Relaxed point defects in BaVF7 (Pa-3)

Each is one defect in a periodic cell, named by the atoms that it adds and removes. Nearby atoms may have rearranged, and its site needn't be the most stable one. Unless it was free, the lattice is the bulk crystal's, which may come from another functional.

One interstitial Ag atom (AgBa8F56V8, net moment 1 μB), relaxed in r2SCAN with the lattice free:
73
Lattice="9.8039 0.0641 -0.0485 0.0113 10.0093 -1.2232 -0.0139 -1.2334 10.2122" pbc="T T T"
F 3.824 8.006 -0.653
Ba 4.819 5.416 -0.464
F 1.308 8.838 -0.307
F 2.345 6.356 0.047
F 2.305 1.499 0.444
F 7.239 6.202 0.545
F 4.065 2.83 0.698
F 1.401 3.764 0.685
V 2.528 8.097 0.815
F 3.412 9.682 0.936
F 7.027 1.009 0.968
F 8.668 9.672 1.104
F 6.004 9.716 1.213
F 0.755 7.306 1.453
V 2.513 2.845 1.744
F 8.886 4.869 1.677
F 6.227 4.589 1.773
F 3.949 7.228 1.757
F 3.387 4.528 1.975
F 8.356 2.253 2.191
F 7.87 7.495 2.249
F 1.233 1.735 2.384
V 7.509 5.755 2.396
F 2.178 8.724 2.621
V 7.398 0.839 2.82
F 3.573 2.236 3.038
Ag 1.861 6.093 3.008
F 1.637 3.804 3.193
F 6.082 6.403 3.352
F 6.212 1.975 3.491
F 7.404 4.384 3.713
F 8.888 6.131 3.738
Ba 4.692 8.786 3.823
Ba 9.521 8.915 3.925
F 8.687 1.28 4.168
F 7.066 -0.229 4.402
F 3.612 6.34 4.684
Ba 4.952 4.003 4.806
Ba 9.621 3.639 4.927
F 2.088 8.141 5.215
F 1.432 5.872 5.383
F 7.164 7.885 5.375
F 3.378 1.072 5.839
F 1.06 1.209 5.776
F 2.534 3.219 6.015
F 6.563 5.802 6.046
F 7.308 2.82 6.076
V 2.637 6.816 6.405
F 4.26 7.849 6.408
F 9.211 7.944 6.487
F 8.721 5.601 6.772
F 5.942 0.7 6.924
F 8.241 0.862 6.949
F 3.797 5.555 6.929
V 7.581 7.022 6.926
V 2.235 1.75 7.121
F 5.302 2.978 7.288
F 0.586 2.957 7.41
F 7.162 8.743 7.547
F 1.625 5.979 7.638
F 2.274 8.146 7.552
V 6.995 1.95 7.67
F 1.1 0.724 8.076
F 3.396 0.738 8.055
F 6.3 6.644 8.141
F 7.293 3.677 8.322
F 2.72 2.924 8.398
F 8.555 7.048 8.602
F 8.269 1.728 9.021
F 5.959 1.603 9.126
Ba 9.677 4.683 9.373
Ba 4.707 -0.881 10.007
Ba 9.545 -0.446 10.052
